Relaxed point defects in Al2GeS (I-42d)

Each is one defect in a periodic cell, named by the atoms that it adds and removes. Nearby atoms may have rearranged, and its site needn't be the most stable one. Unless it was free, the lattice is the bulk crystal's, which may come from another functional.

One interstitial Ge atom (Al24Ge13S12, charge +3, atomic moments summing to 0.5 μB), loosely relaxed in r2SCAN:
49
Lattice="2.7815 -8.3445 -5.6584 2.7815 8.3445 -5.6584 8.3445 -2.7815 5.6584" pbc="T T T"
Ge 5.583 -2.837 -8.484
Ge 5.523 2.816 -8.485
Al 8.04 -2.044 -7.887
Al 4.126 -4.322 -7.073
Al 4.177 1.479 -6.994
Ge 5.959 -2.231 -6.089
Ge 2.828 -2.757 -5.706
Ge 13.816 -2.761 -5.686
Ge 8.243 2.785 -5.669
S 5.557 -5.593 -5.632
Ge 8.458 -2.809 -5.555
Ge 2.759 2.85 -5.551
S 5.45 0.086 -5.491
Al 4.066 -6.928 -4.272
Al 6.838 -4.166 -4.161
Al 12.514 -4.064 -4.167
Al 9.816 -1.264 -4.186
Al 6.984 1.352 -4.199
Al 4.361 4.122 -4.241
Al 4.091 -1.334 -4.118
S 5.63 -8.243 -3.004
Ge 8.361 -5.491 -2.799
S 11.129 -2.714 -2.761
Ge 8.383 0.011 -2.77
S 5.557 2.702 -2.761
S 5.547 -2.741 -2.745
Ge 2.672 0.004 -2.74
Ge 8.092 5.575 -2.748
Al 9.588 -9.719 -1.382
Al 6.923 -6.874 -1.407
Al 4.133 -4.145 -1.431
Al 9.729 -4.091 -1.372
Al 1.279 -1.408 -1.402
Al 7.021 -1.417 -1.39
Al 4.136 1.323 -1.367
Al 9.771 1.422 -1.383
Al 6.952 3.96 -1.316
S 8.323 -8.261 -0.006
S 2.757 -2.745 -0.048
Ge 5.684 0.048 -0.038
S 8.314 -2.777 0.09
S 8.406 2.783 0.11
Al 4.2 -1.29 1.245
Al 9.732 -6.898 1.424
Al 6.8 -4.163 1.42
Al 9.703 -1.376 1.475
Al 6.947 1.425 1.47
S 8.272 -5.515 2.802
S 8.252 -0.035 2.858

One interstitial Ge atom (Al24Ge13S12, charge +1, atomic moments summing to 0.4 μB), loosely relaxed in r2SCAN:
49
Lattice="2.7815 -8.3445 -5.6584 2.7815 8.3445 -5.6584 8.3445 -2.7815 5.6584" pbc="T T T"
Ge 5.442 -2.815 -8.49
Al 7.874 -2.061 -7.918
Al 4.044 -4.226 -7.002
Al 4.142 1.524 -7.004
Ge 5.954 -2.193 -6.085
S 5.527 -5.542 -5.631
Ge 8.449 -2.808 -5.582
Ge 13.859 -2.742 -5.642
Ge 8.303 2.827 -5.647
Ge 2.785 2.925 -5.558
S 5.42 0.171 -5.508
Al 4.111 -6.915 -4.233
Al 6.864 -4.114 -4.194
Al 12.459 -4.033 -4.184
Al 4.087 -1.328 -4.168
Al 9.751 -1.253 -4.212
Al 6.948 1.433 -4.211
Al 4.306 4.267 -4.187
S 5.641 -8.241 -2.949
Ge 2.754 -5.509 -2.82
Ge 8.311 -5.48 -2.819
S 5.544 -2.714 -2.752
S 11.081 -2.681 -2.776
Ge 2.7 0.053 -2.774
Ge 8.347 0.069 -2.79
S 5.548 2.787 -2.776
Al 9.675 -9.706 -1.393
Al 6.94 -6.878 -1.394
Al 4.151 -4.13 -1.412
Al 9.677 -4.092 -1.396
Al 1.319 -1.353 -1.403
Al 6.977 -1.346 -1.397
Al 4.126 1.403 -1.388
Al 9.739 1.459 -1.367
Al 6.99 4.131 -1.433
S 2.773 -2.705 -0.055
S 8.333 -8.283 0.005
Ge 11.052 -5.49 0.02
S 8.338 -2.704 0.036
Ge 5.611 0.085 -0.035
S 8.36 2.849 0.063
Al 4.227 -1.316 1.316
Al 9.698 -6.892 1.446
Al 6.921 -4.122 1.404
Al 6.912 1.471 1.438
Al 9.729 -1.309 1.455
S 8.295 -5.502 2.84
Ge 5.515 -2.735 2.821
S 8.262 0.034 2.845

One interstitial Ge atom (Al24Ge13S12, charge -1, atomic moments summing to 0.4 μB), loosely relaxed in r2SCAN:
49
Lattice="2.7815 -8.3445 -5.6584 2.7815 8.3445 -5.6584 8.3445 -2.7815 5.6584" pbc="T T T"
Ge 5.715 -2.69 -8.569
S 8.524 0.223 -8.055
Al 4.268 -4.092 -7.113
Al 4.215 1.387 -7.057
Al 7.059 -1.295 -7.03
S 5.611 5.229 -5.88
Ge 2.861 -2.737 -5.679
S 5.645 -5.46 -5.647
Ge 8.38 -2.785 -5.637
S 5.599 0.017 -5.62
S 11.208 0.028 -5.542
Ge 8.415 2.856 -5.466
Ge 4.08 7.785 -4.836
Al 12.522 -4.227 -4.371
Al 4.235 4.106 -4.291
Al 7.024 -4.126 -4.175
Al 4.198 -1.365 -4.2
Al 9.772 -1.426 -4.207
Al 7 1.388 -4.182
Al 4.504 -6.775 -3.982
Ge 2.789 -5.595 -2.859
S 11.214 -2.789 -2.85
S 11.137 2.661 -2.921
Ge 8.379 -5.551 -2.76
S 5.573 -2.802 -2.798
Ge 8.34 -0.073 -2.793
Ge 2.767 -0.014 -2.777
S 5.564 2.754 -2.8
Al 9.546 -9.508 -1.572
Al 1.414 -1.579 -1.489
Al 4.283 -4.361 -1.443
Al 9.779 -4.135 -1.402
Al 9.722 1.345 -1.406
Al 4.178 1.37 -1.367
Al 6.98 4.185 -1.412
Al 6.924 -1.404 -1.338
Al 7.098 -6.818 -1.128
Ge 10.479 5.149 -0.767
Ge 11.114 -0.042 0.012
S 8.237 2.643 0.008
S 8.342 -2.789 0.053
Ge 5.455 -0.087 0.074
Al 3.691 -1.346 1.253
Al 9.841 -6.939 1.396
Al 9.733 -1.426 1.433
Al 6.856 1.336 1.422
Al 6.905 -4.048 1.629
Ge 5.302 -2.573 2.736
S 8.363 0.056 2.806

One interstitial Ge atom (Al24Ge13S12, charge -3, atomic moments summing to 0.4 μB), loosely relaxed in r2SCAN:
49
Lattice="2.7815 -8.3445 -5.6584 2.7815 8.3445 -5.6584 8.3445 -2.7815 5.6584" pbc="T T T"
Ge 5.58 -0.083 -11.172
Al 4.74 -1.023 -9.077
Ge 6.101 -3.233 -8.086
Al 4.026 -4.226 -7.298
Al 6.675 -1.03 -7.184
Al 4.363 1.06 -7.212
Ge 8.162 -2.585 -5.876
S 5.595 -5.566 -5.707
Ge 8.362 2.736 -5.66
S 5.559 5.54 -5.665
S 5.624 0.018 -5.366
Al 7.005 -4.129 -4.37
Al 9.647 -1.389 -4.354
Al 4.06 4.008 -4.448
Al 4.225 -6.867 -4.324
Al 4.17 -1.447 -4.201
Al 7.069 1.354 -4.106
Ge 8.389 -5.548 -2.953
S 5.488 2.69 -3
S 5.59 -8.254 -2.899
Ge 2.787 -5.546 -2.851
S 10.958 -2.748 -2.939
S 5.589 -2.813 -2.82
Ge 2.783 -0.077 -2.772
S 11.112 2.774 -2.808
Ge 8.486 -0.018 -2.746
Al 6.65 4.28 -1.693
Al 7.006 -6.906 -1.492
Al 9.716 -4.138 -1.492
Al 4.181 -4.197 -1.412
Al 1.357 -1.418 -1.361
Al 6.978 -1.356 -1.412
Al 4.215 1.36 -1.422
Al 9.68 -9.935 -1.301
Al 9.713 1.425 -1.159
S 7.958 2.912 -0.545
Ge 11.22 -0.304 -0.222
Ge 11.155 -5.537 -0.1
S 8.361 -8.331 -0.029
S 8.345 -2.816 0.012
Ge 5.694 0.113 0.036
Al 4.23 -1.294 1.341
Al 7.273 1.611 1.323
Al 9.763 -6.909 1.395
Al 6.932 -4.18 1.424
Al 9.793 -1.452 1.432
Ge 9.748 2.274 1.437
Ge 5.495 -2.754 2.761
S 8.292 -0.336 2.964

One interstitial Al atom (Al25Ge12S12, charge +3), loosely relaxed in r2SCAN:
49
Lattice="2.7815 -8.3445 -5.6584 2.7815 8.3445 -5.6584 8.3445 -2.7815 5.6584" pbc="T T T"
S 8.335 0.006 -8.488
Ge 5.662 -2.786 -8.448
Al 4.247 1.35 -7.137
Al 7.032 -1.3 -7.002
Al 4.202 -4.18 -6.948
S 5.567 0.013 -5.673
Ge 2.834 2.807 -5.72
S 5.587 -5.567 -5.637
Ge 8.342 -2.806 -5.647
S 11.119 0.014 -5.647
Al 9.732 -1.37 -4.268
Al 6.995 1.411 -4.252
Al 4.337 4.182 -4.28
Al 4.176 -6.924 -4.217
Al 6.938 -4.164 -4.223
Al 12.565 -4.036 -4.223
Al 4.186 -1.397 -4.25
S 5.559 -2.77 -2.853
Ge 2.814 0.008 -2.851
S 5.571 2.784 -2.851
Ge 2.787 -5.518 -2.829
Ge 8.306 -5.544 -2.807
S 11.128 -2.759 -2.818
Ge 8.332 -0.024 -2.844
Al 9.759 1.424 -1.575
Al 1.415 -1.384 -1.451
Al 6.908 4.271 -1.525
Al 6.942 -6.949 -1.402
Al 4.2 -4.156 -1.424
Al 9.739 -4.185 -1.445
Al 6.945 -1.404 -1.438
Al 4.156 1.414 -1.427
Al 9.649 -9.789 -1.31
S 8.351 -2.789 -0.063
Ge 5.519 -0.033 -0.068
Ge 5.563 -5.546 -0.012
Ge 11.122 -5.53 -0.011
S 2.81 -2.758 -0.023
Ge 0.076 0.029 -0.02
S 8.422 2.749 0.062
Al 9.751 -6.945 1.392
Al 6.973 -4.17 1.369
Al 9.736 -1.51 1.356
Al 4.163 -1.368 1.415
Al 6.753 1.388 1.388
Al 9.875 1.409 1.414
S 8.392 0.055 2.716
S 8.373 -5.528 2.784
Ge 5.616 -2.757 2.776

One interstitial Al atom (Al25Ge12S12, charge +2, atomic moments summing to 0.4 μB), loosely relaxed in r2SCAN:
49
Lattice="2.7815 -8.3445 -5.6584 2.7815 8.3445 -5.6584 8.3445 -2.7815 5.6584" pbc="T T T"
Ge 5.587 -2.804 -8.452
Al 4.191 1.369 -7.146
Al 6.977 -1.289 -7.032
Al 4.156 -4.268 -6.945
Ge 2.793 -2.759 -5.663
Ge 8.311 -2.778 -5.693
S 5.532 0.032 -5.69
S 5.602 -5.583 -5.618
Al 12.488 -4.075 -4.272
Al 9.703 -1.357 -4.293
Al 6.982 1.418 -4.271
Al 4.278 4.202 -4.298
Al 4.163 -6.921 -4.209
Al 7 -4.189 -4.231
Al 4.213 -1.43 -4.239
Ge 8.401 -5.598 -2.855
Ge 8.323 -0.01 -2.852
S 5.553 2.813 -2.894
S 5.55 -8.327 -2.833
Ge 2.772 -5.508 -2.817
S 5.6 -2.802 -2.842
S 11.1 -2.757 -2.843
Ge 2.871 -0.029 -2.816
Al 9.68 1.498 -1.558
Al 6.905 4.308 -1.569
Al 6.996 -6.957 -1.43
Al 4.212 -4.165 -1.412
Al 9.736 -4.191 -1.43
Al 1.422 -1.385 -1.428
Al 6.955 -1.393 -1.421
Al 4.207 1.424 -1.419
Al 9.693 -9.844 -1.302
S 8.351 2.98 -0.193
S 8.357 -8.351 0.007
Ge 5.597 -5.568 -0.032
S 2.831 -2.751 -0.01
S 8.365 -2.79 -0.031
Ge 0.077 -0.018 0.04
Ge 5.611 0.049 -0.034
Ge 11.103 0.034 -0.049
Al 9.738 -6.937 1.395
Al 6.945 -4.154 1.38
Al 4.204 -1.301 1.387
Al 7.039 1.393 1.388
Al 9.752 1.389 1.435
Al 9.737 -1.533 1.454
S 8.364 -5.515 2.791
Ge 5.591 -2.71 2.751
S 8.38 -0.184 2.978

S in place of one Al atom (Al23Ge12S13, charge +1), loosely relaxed in r2SCAN:
48
Lattice="2.7815 -8.3445 -5.6584 2.7815 8.3445 -5.6584 8.3445 -2.7815 5.6584" pbc="T T T"
Ge 5.704 -2.534 -8.698
Ge 5.379 2.634 -8.632
S 8.403 -0.009 -8.426
Al 4.306 -3.965 -7.172
Al 7.068 -1.303 -7.068
Al 4.172 1.233 -7.054
S 5.755 -5.234 -5.898
Ge 2.836 -2.725 -5.675
Ge 8.415 -2.749 -5.684
Ge 2.858 2.745 -5.67
S 5.598 -0.006 -5.622
S 3.176 -6.894 -5.088
Al 7.025 -4.13 -4.312
Al 9.704 -1.322 -4.265
Al 4.241 4.17 -4.311
Al 4.152 -1.362 -4.172
Al 6.986 1.438 -4.238
Al 11.968 -4.432 -4.019
S 5.59 -2.796 -2.872
Ge 8.344 -5.549 -2.84
S 10.976 -2.784 -2.753
Ge 8.308 0.001 -2.814
S 5.62 2.846 -2.847
Ge 2.784 0.042 -2.71
Al 4.279 -4.336 -1.582
Al 6.937 -6.963 -1.467
Al 6.924 -1.393 -1.394
Al 9.786 1.304 -1.439
Al 4.188 1.516 -1.356
Al 7.036 4.199 -1.391
Al 9.638 -4.188 -1.331
Al 1.52 -1.519 -1.338
Al 9.934 -9.438 -1.178
S 8.332 -8.248 0.032
Ge 5.622 -5.547 0.01
S 2.923 -2.907 -0.025
S 8.349 -2.737 0.035
Ge 5.5 -0.037 0.007
S 8.261 2.599 -0.021
Ge 10.825 4.853 0.198
Al 9.712 -6.863 1.375
Al 6.997 -4.13 1.45
Al 9.79 -1.395 1.448
Al 6.885 1.302 1.449
Al 4.306 -1.345 1.637
S 8.384 -5.577 2.843
S 8.447 0.1 2.849
Ge 5.87 -2.733 3.076

Ge in place of one S atom (Al24Ge13S11, charge -2), relaxed in r2SCAN:
48
Lattice="2.7815 -8.3445 -5.6584 2.7815 8.3445 -5.6584 8.3445 -2.7815 5.6584" pbc="T T T"
Ge 5.607 -2.82 -8.488
Ge 5.521 2.805 -8.483
Al 4.165 -4.145 -7.07
Al 4.176 1.345 -7.055
Al 6.943 -1.372 -7.047
S 5.555 -5.57 -5.662
Ge 8.357 -2.816 -5.697
Ge 5.569 -0.002 -5.665
S 11.106 -0.015 -5.668
Ge 13.876 -2.784 -5.616
S 5.574 5.562 -5.646
Al 6.964 -4.167 -4.252
Al 4.193 -1.39 -4.283
Al 9.681 -1.405 -4.258
Al 6.932 1.381 -4.271
Al 4.148 -6.939 -4.214
Al 12.52 -4.183 -4.176
Al 4.168 4.128 -4.248
S 5.587 -8.348 -2.875
S 11.077 -2.776 -2.871
Ge 8.336 -5.576 -2.833
S 5.558 -2.817 -2.816
Ge 2.759 -0.046 -2.821
Ge 8.379 0.045 -2.833
S 5.58 2.802 -2.8
Al 6.972 -1.377 -1.47
Al 9.732 -9.736 -1.405
Al 6.931 -6.948 -1.413
Al 4.184 -4.202 -1.41
Al 9.743 -4.173 -1.439
Al 1.372 -1.375 -1.374
Al 4.16 1.386 -1.446
Al 9.742 1.405 -1.393
Al 6.975 4.159 -1.402
Ge 11.08 -5.572 -0.003
Ge 5.596 -5.535 0.034
S 8.375 -2.751 -0.023
Ge 5.572 -0.004 -0.041
Ge 11.13 0.019 -0.04
S 8.358 2.784 0.015
Al 9.723 -6.954 1.394
Al 6.992 -4.131 1.388
Al 4.198 -1.378 1.405
Al 9.786 -1.374 1.412
Al 6.939 1.386 1.401
S 8.339 -5.539 2.833
Ge 5.579 -2.783 2.826
S 8.333 -0.004 2.819

Al in place of one S atom (Al25Ge12S11, charge +1), loosely relaxed in r2SCAN:
48
Lattice="2.7815 -8.3445 -5.6584 2.7815 8.3445 -5.6584 8.3445 -2.7815 5.6584" pbc="T T T"
Ge 5.415 -2.777 -8.559
Al 7.307 -1.638 -7.547
Al 4.136 1.387 -7.266
Al 4.177 -4.173 -6.995
Al 4.956 -0.882 -6.409
Ge 8.313 -2.713 -5.674
S 5.595 -5.51 -5.616
Ge 3 -2.489 -5.615
Ge 8.101 2.501 -5.563
S 5.54 5.53 -5.639
Al 9.724 -1.229 -4.365
Al 4.141 -6.913 -4.291
Al 12.412 -4.083 -4.323
Al 6.983 -4.112 -4.186
Al 6.584 0.963 -4.198
Al 4.184 4.117 -4.233
Al 4.567 -1.107 -3.86
S 5.634 -8.299 -3.006
S 10.977 -2.701 -3.014
Ge 2.789 -5.485 -2.903
Ge 8.374 -5.525 -2.78
Ge 8.352 -0.013 -2.813
S 5.482 2.77 -2.783
S 11.103 2.773 -2.839
Ge 8.297 5.552 -2.834
S 5.627 -2.851 -2.652
Ge 2.724 -0.025 -2.714
Al 9.723 -9.729 -1.451
Al 6.919 -6.901 -1.399
Al 9.756 -4.066 -1.424
Al 1.341 -1.45 -1.366
Al 4.144 1.394 -1.358
Al 9.717 1.378 -1.406
Al 6.908 4.152 -1.427
Al 4.151 -4.26 -1.343
Al 7.073 -1.442 -1.34
S 8.431 -8.223 -0.051
Ge 11.106 -11.103 -0.022
Ge 11.125 -0.054 -0.002
Ge 5.633 0.013 -0.04
S 8.312 2.79 -0.012
S 8.313 -2.87 0.101
Al 4.239 -1.398 1.318
Al 9.833 -6.781 1.401
Al 6.775 -4.322 1.428
Al 6.938 1.401 1.447
Al 9.745 -1.434 1.458
S 8.36 0.024 2.862

Al in place of one S atom (Al25Ge12S11, charge +3), relaxed in r2SCAN:
48
Lattice="2.7815 -8.3445 -5.6584 2.7815 8.3445 -5.6584 8.3445 -2.7815 5.6584" pbc="T T T"
Ge 5.416 -2.779 -8.584
Al 7.236 -1.569 -7.457
Al 4.198 -4.291 -7.087
Al 4.157 1.389 -7.148
Al 4.639 -1.212 -6.556
Ge 2.813 -2.796 -5.713
Ge 2.797 2.779 -5.654
S 5.602 -5.545 -5.649
Ge 8.248 -2.692 -5.619
Ge 8.315 2.714 -5.649
Al 12.439 -4.084 -4.37
Al 4.169 -6.931 -4.294
Al 9.706 -1.258 -4.334
Al 4.207 4.178 -4.276
Al 6.957 -4.165 -4.193
Al 4.036 -1.583 -3.877
Al 7.124 1.61 -3.908
S 11.037 -2.715 -2.966
S 5.624 -8.297 -2.946
Ge 2.819 -5.55 -2.853
Ge 8.385 -5.553 -2.805
Ge 8.346 -0.062 -2.757
Ge 2.769 0.083 -2.777
Ge 8.324 5.563 -2.825
S 5.571 -2.868 -2.686
S 5.512 2.884 -2.741
Al 9.741 -9.735 -1.457
Al 9.721 -4.063 -1.463
Al 6.969 -6.941 -1.415
Al 1.391 -1.421 -1.421
Al 4.214 1.391 -1.355
Al 9.73 1.413 -1.408
Al 6.924 4.256 -1.366
Al 4.136 -4.22 -1.332
Al 6.971 -1.427 -1.338
Ge 0.027 0.028 -0.052
S 8.377 -8.308 -0.038
S 2.788 -2.771 0.011
S 8.359 -2.802 0.043
Ge 5.623 0.021 0.01
S 8.316 2.815 -0.027
Al 6.907 -4.198 1.429
Al 4.24 -1.377 1.372
Al 9.73 -1.388 1.4
Al 6.977 1.419 1.42
Al 9.71 -6.969 1.451
S 8.347 -5.567 2.804
S 8.355 0.001 2.804

Al in place of one S atom (Al25Ge12S11, charge -1), loosely relaxed in r2SCAN:
48
Lattice="2.7815 -8.3445 -5.6584 2.7815 8.3445 -5.6584 8.3445 -2.7815 5.6584" pbc="T T T"
Ge 5.509 -2.883 -8.624
Al 4.456 1.075 -7.38
Al 6.626 -1.153 -7.324
Al 4.135 -4.175 -7.114
S 5.57 -5.548 -5.739
Ge 8.069 -2.54 -5.715
S 11.08 -0.007 -5.68
Ge 3.112 2.514 -5.693
Ge 13.88 -2.751 -5.61
S 5.592 5.552 -5.607
Al 5.528 0.041 -5.236
Al 4.183 -6.868 -4.295
Al 12.462 -4.212 -4.299
Al 6.916 -4.128 -4.276
Al 9.629 -1.339 -4.276
Al 4.083 -1.617 -4.175
Al 4.244 4.087 -4.247
Al 7.077 1.544 -4.057
S 11.04 -2.826 -2.969
S 5.55 -8.278 -2.914
Ge 8.329 -5.552 -2.897
Ge 2.806 -5.475 -2.885
Ge 2.76 -0.094 -2.778
S 11.147 2.785 -2.776
S 5.536 -2.879 -2.739
Ge 8.431 0.027 -2.708
S 5.609 2.885 -2.695
Al 9.704 -4.163 -1.454
Al 4.185 1.368 -1.459
Al 9.754 -9.707 -1.42
Al 6.935 -6.919 -1.435
Al 6.958 -1.405 -1.427
Al 4.188 -4.232 -1.329
Al 1.377 -1.388 -1.317
Al 9.925 1.27 -1.326
Al 6.865 4.352 -1.34
Ge 11.019 -5.628 -0.062
S 8.378 -2.763 0.009
Ge 5.568 -0.004 -0.032
S 8.33 2.787 -0.043
Ge 5.657 -5.523 0.071
Al 9.668 -6.958 1.383
Al 9.844 -1.453 1.399
Al 4.193 -1.349 1.419
Al 6.96 1.393 1.37
Al 6.994 -4.121 1.462
S 8.376 -0.026 2.744
Ge 5.559 -2.737 2.86

Al in place of one S atom (Al25Ge12S11, charge -3), relaxed in r2SCAN:
48
Lattice="2.7815 -8.3445 -5.6584 2.7815 8.3445 -5.6584 8.3445 -2.7815 5.6584" pbc="T T T"
Ge 5.595 -2.842 -8.486
Ge 5.493 2.798 -8.489
Al 4.143 -4.162 -7.085
Al 6.964 -1.374 -7.081
Al 4.103 1.305 -7.111
S 5.528 -5.6 -5.684
Ge 8.335 -2.84 -5.709
S 11.075 -0.051 -5.686
Al 5.543 -0.011 -5.675
Ge 13.854 -2.801 -5.6
S 5.569 5.551 -5.649
Al 6.94 -4.198 -4.281
Al 4.18 -1.479 -4.286
Al 9.624 -1.411 -4.282
Al 4.148 4.116 -4.257
Al 4.132 -6.955 -4.206
Al 12.5 -4.196 -4.153
Al 6.888 1.42 -4.243
S 5.614 -8.369 -2.926
Ge 8.304 -5.611 -2.855
S 11.001 -2.794 -2.919
S 5.543 -2.887 -2.802
Ge 2.736 -0.083 -2.847
Ge 8.376 0.069 -2.848
S 5.568 2.844 -2.768
Al 9.713 -4.193 -1.471
Al 6.963 -1.389 -1.529
Al 4.149 1.365 -1.49
Al 9.726 -9.752 -1.409
Al 6.905 -6.972 -1.419
Al 4.174 -4.251 -1.395
Al 1.352 -1.377 -1.369
Al 9.736 1.408 -1.39
Al 6.978 4.162 -1.384
S 8.372 -2.752 -0.057
Ge 5.57 -0.024 -0.091
Ge 11.131 0.023 -0.068
Ge 11.027 -5.609 -0.035
S 8.348 2.773 0.027
Ge 5.605 -5.552 0.054
Al 9.697 -6.978 1.374
Al 7.007 -4.129 1.367
Al 4.215 -1.392 1.374
Al 9.796 -1.387 1.376
Al 6.921 1.361 1.379
S 8.333 -5.544 2.826
Ge 5.582 -2.797 2.816
S 8.324 -0.028 2.793

Al in place of one S atom (Al25Ge12S11, charge +2, atomic moments summing to 0.4 μB), loosely relaxed in r2SCAN:
48
Lattice="2.7815 -8.3445 -5.6584 2.7815 8.3445 -5.6584 8.3445 -2.7815 5.6584" pbc="T T T"
Ge 5.405 -2.743 -8.563
Al 7.36 -1.658 -7.583
Al 4.108 1.421 -7.236
Al 4.176 -4.174 -7.01
Al 4.975 -0.969 -6.394
Ge 8.294 -2.71 -5.658
S 5.586 -5.501 -5.617
Ge 2.972 -2.53 -5.611
Ge 8.129 2.521 -5.562
S 5.551 5.529 -5.645
Al 12.415 -4.074 -4.359
Al 9.726 -1.239 -4.361
Al 4.156 -6.926 -4.302
Al 6.965 -4.12 -4.176
Al 6.625 1.032 -4.213
Al 4.197 4.128 -4.237
Al 4.482 -1.176 -3.849
S 5.656 -8.294 -3.004
S 11.003 -2.694 -3.001
Ge 2.801 -5.515 -2.893
Ge 8.372 -5.523 -2.777
Ge 8.324 -0.05 -2.805
S 5.5 2.783 -2.788
S 11.106 2.761 -2.836
Ge 8.302 5.552 -2.835
Ge 2.715 0.038 -2.701
S 5.605 -2.86 -2.638
Al 9.725 -9.718 -1.463
Al 6.931 -6.903 -1.388
Al 9.752 -4.067 -1.423
Al 1.361 -1.472 -1.385
Al 9.695 1.375 -1.422
Al 6.91 4.166 -1.427
Al 4.148 -4.273 -1.333
Al 7.046 -1.457 -1.319
Al 4.161 1.428 -1.349
S 8.425 -8.248 -0.046
Ge 5.637 0.035 -0.041
Ge 11.107 -0.033 0.018
S 8.312 2.794 -0.022
S 8.319 -2.867 0.099
Al 4.253 -1.389 1.312
Al 9.812 -6.824 1.407
Al 6.791 -4.316 1.432
Al 6.944 1.416 1.446
Al 9.713 -1.416 1.451
S 8.36 0.042 2.857
Ge 8.345 -2.75 5.603

Al in place of one S atom (Al25Ge12S11, charge -2, atomic moments summing to 0.4 μB), relaxed in r2SCAN:
48
Lattice="2.7815 -8.3445 -5.6584 2.7815 8.3445 -5.6584 8.3445 -2.7815 5.6584" pbc="T T T"
Ge 5.531 -2.871 -8.564
Al 6.827 -1.324 -7.209
Al 4.235 1.239 -7.234
Al 4.128 -4.174 -7.095
S 5.542 -5.581 -5.714
Ge 8.232 -2.727 -5.719
S 11.074 -0.038 -5.693
Ge 2.896 2.685 -5.715
Ge 13.853 -2.789 -5.617
S 5.567 5.542 -5.642
Al 5.543 -0.008 -5.493
Al 4.149 -6.93 -4.265
Al 6.932 -4.179 -4.28
Al 9.626 -1.381 -4.284
Al 4.181 4.101 -4.262
Al 12.467 -4.209 -4.233
Al 4.14 -1.552 -4.222
Al 6.961 1.475 -4.163
S 5.574 -8.339 -2.926
Ge 8.314 -5.595 -2.871
Ge 2.761 -5.519 -2.875
S 11.017 -2.81 -2.944
S 5.54 -2.892 -2.777
Ge 2.74 -0.095 -2.82
Ge 8.392 0.045 -2.793
S 11.116 2.787 -2.815
S 5.572 2.855 -2.745
Al 9.709 -4.188 -1.462
Al 6.956 -1.399 -1.485
Al 4.155 1.359 -1.479
Al 9.73 -9.742 -1.427
Al 6.911 -6.956 -1.428
Al 4.177 -4.249 -1.371
Al 1.351 -1.391 -1.358
Al 9.798 1.35 -1.363
Al 6.929 4.227 -1.372
Ge 5.56 -0.021 -0.066
Ge 11.023 -5.619 -0.039
S 8.371 -2.761 -0.036
S 8.331 2.768 -0.019
Ge 5.622 -5.545 0.057
Al 9.672 -6.974 1.372
Al 6.997 -4.129 1.399
Al 4.195 -1.387 1.385
Al 9.803 -1.423 1.389
Al 6.93 1.366 1.374
Ge 5.562 -2.782 2.825
S 8.339 -0.033 2.77

S in place of one Ge atom (Al64Ge31S33, charge +2), relaxed in r2SCAN:
128
Lattice="11.126 11.126 0 -11.126 11.126 0 0 11.126 11.3168" pbc="T T T"
S -2.745 2.75 0.004
Ge -5.56 5.571 0.009
Ge 0.005 5.586 0.008
S 2.78 8.346 -0.001
S 8.374 8.379 -0.001
S -11.123 11.125 0.003
Ge 0.003 11.131 0.001
Ge 0.007 16.678 0.004
Al -1.397 4.209 1.411
Al -4.17 6.969 1.416
Al 1.391 6.972 1.423
Al -6.927 9.743 1.396
Al -1.387 9.74 1.41
Al 4.159 9.741 1.409
Al -4.158 12.517 1.416
Al 1.388 12.515 1.415
Al 6.926 12.52 1.41
Al -9.72 12.57 1.442
Al -6.945 15.31 1.433
Al -1.389 15.288 1.414
Al 4.169 15.291 1.405
Al -4.183 18.071 1.444
Al 1.395 18.051 1.416
Al -1.416 20.817 1.44
S -2.783 5.566 2.832
S 2.774 5.56 2.831
Ge -5.564 8.357 2.833
Ge -0.005 8.355 2.833
Ge 5.546 8.354 2.826
S -8.386 11.131 2.755
S -2.778 11.127 2.83
S 2.779 11.125 2.833
S 8.379 11.123 2.768
Ge -5.555 13.906 2.826
Ge 0.002 13.908 2.827
Ge 5.558 13.917 2.836
Ge 11.071 13.893 2.81
S -2.774 16.687 2.833
S 2.784 16.688 2.828
Ge 0.047 19.501 2.806
Al -1.384 6.96 4.246
Al -4.162 9.742 4.247
Al 1.389 9.737 4.238
Al -1.386 12.52 4.235
Al 4.164 12.516 4.244
Al -9.728 15.273 4.218
Al 1.385 15.299 4.24
Al 6.952 15.303 4.245
Al -1.396 18.109 4.216
Al 4.174 18.088 4.24
Al -6.938 12.53 4.252
Al -4.17 15.294 4.253
Al -6.957 18.083 4.253
Al -4.192 20.843 4.256
Al 1.4 20.883 4.256
Al -1.401 23.631 4.264
S -11.124 16.665 5.636
S -0.001 16.713 5.634
Ge -2.772 8.348 5.663
Ge 2.776 8.357 5.661
S -5.539 11.129 5.679
S 0.005 11.129 5.665
S 5.539 11.125 5.679
Ge -2.766 13.905 5.661
Ge 2.786 13.925 5.659
Ge 8.341 13.915 5.661
S -5.564 16.686 5.658
S 5.564 16.695 5.658
Ge -2.769 19.486 5.655
Ge 2.792 19.485 5.654
S -0.003 22.251 5.651
Ge 2.778 25.026 5.652
Al -1.366 9.73 7.062
Al -4.143 12.523 7.095
Al 1.377 12.534 7.053
Al -6.956 15.292 7.066
Al -1.406 15.321 7.064
Al 4.174 15.307 7.079
Al -9.718 18.063 7.058
Al -4.169 18.083 7.058
Al 1.386 18.097 7.063
Al 6.954 18.088 7.072
Al -6.975 20.852 7.103
Al -1.39 20.865 7.085
Al 4.172 20.873 7.077
Al -4.172 23.641 7.071
Al 1.389 23.643 7.075
Al -1.383 26.419 7.078
Ge 2.761 11.181 8.501
S -5.559 13.899 8.486
S 5.566 13.912 8.488
Ge -2.779 16.708 8.491
Ge 2.774 16.701 8.479
Ge 8.346 16.699 8.479
S -5.562 19.471 8.486
S -0.002 19.472 8.488
S 5.563 19.474 8.491
Ge 8.37 22.208 8.508
Ge -2.779 22.263 8.486
Ge 2.772 22.255 8.486
S 0.002 25.029 8.488
Ge 2.774 27.803 8.486
S -0.004 13.872 8.552
S 0.009 30.632 8.558
Al -1.435 12.538 9.877
Al -4.181 15.312 9.881
Al 1.389 15.331 9.911
Al -6.948 18.069 9.878
Al -1.388 18.093 9.907
Al 4.161 18.085 9.902
Al -9.685 20.85 9.871
Al -4.159 20.866 9.897
Al 1.388 20.869 9.904
Al 6.924 20.865 9.905
Al -6.922 23.649 9.9
Al -1.387 23.64 9.906
Al 4.161 23.642 9.897
Al -4.158 26.43 9.903
Al 1.39 26.413 9.904
Al -1.386 29.182 9.915
S 2.752 13.87 11.309
Ge 5.566 16.696 11.306
S -2.782 19.474 11.315
Ge -5.541 22.261 11.308
Ge 5.55 22.259 11.314
S -2.78 25.035 11.315
S 2.782 25.029 11.315
S 2.742 30.628 11.314
